Relaxed point defects in CuCd2AlTe4 (I-42m)

Each is one defect in a periodic cell, named by the atoms that it adds and removes. Nearby atoms may have rearranged, and its site needn't be the most stable one. Unless it was free, the lattice is the bulk crystal's, which may come from another functional.

One Cd vacancy (Al8Cd15Cu8Te32), relaxed in r2SCAN:
63
Lattice="-12.5396 0 0 0 -12.5396 0 18.8094 18.8094 12.6613" pbc="T T T"
Al -9.462 -9.454 0.046
Al -3.077 -9.351 0.047
Cu -6.274 -6.27 0.012
Al -9.417 -3.138 0.029
Al -3.123 -3.128 0.029
Cu -6.266 0.005 0.013
Cu -0.068 -6.343 0.057
Cu 0.068 0.078 0.058
Te -7.848 -7.82 1.421
Te -4.698 -4.741 1.44
Te 1.543 -4.744 1.433
Te -7.841 -1.525 1.44
Te -1.543 -1.522 1.434
Te -4.692 1.556 1.422
Te -1.399 -7.994 1.527
Te 1.4 1.728 1.526
Cd -3.025 -6.36 3.096
Cd 3.026 0.093 3.096
Cd 3.043 -6.378 3.235
Cd -6.269 -3.133 3.165
Cd 0 -3.133 3.176
Cd -3.044 0.112 3.234
Cd -6.27 3.138 3.155
Te -1.409 1.737 4.804
Te 1.408 4.536 4.804
Te -1.582 -4.711 4.909
Te 4.662 -4.704 4.89
Te -4.663 -1.561 4.891
Te 1.582 -1.554 4.909
Te 4.659 1.595 4.897
Te -4.659 4.68 4.898
Cu -3.132 -3.137 6.318
Cu 3.132 -3.129 6.318
Al 6.264 0.015 6.302
Al -0.051 0.06 6.284
Cu -3.059 3.068 6.273
Cu 3.059 3.205 6.273
Al 0.051 6.214 6.283
Al 6.275 6.26 6.302
Te 7.867 1.596 7.728
Te 4.671 4.68 7.728
Te 10.949 4.687 7.75
Te 1.583 7.852 7.739
Te 7.85 7.852 7.741
Te 4.69 10.961 7.741
Te 10.956 10.961 7.74
Te 1.59 1.588 7.751
Cd 6.269 3.138 9.496
Cd 12.54 3.138 9.488
Cd 3.135 6.278 9.49
Cd 9.411 6.271 9.503
Cd 6.27 9.406 9.504
Cd 12.54 9.407 9.496
Cd 3.13 12.543 9.502
Cd 9.404 12.536 9.49
Te 4.72 7.817 11.242
Te 7.819 10.997 11.241
Te 7.812 4.735 11.264
Te 14.094 4.717 11.252
Te 10.986 7.824 11.252
Te 14.094 10.99 11.252
Te 4.728 14.079 11.264
Te 10.985 14.097 11.251
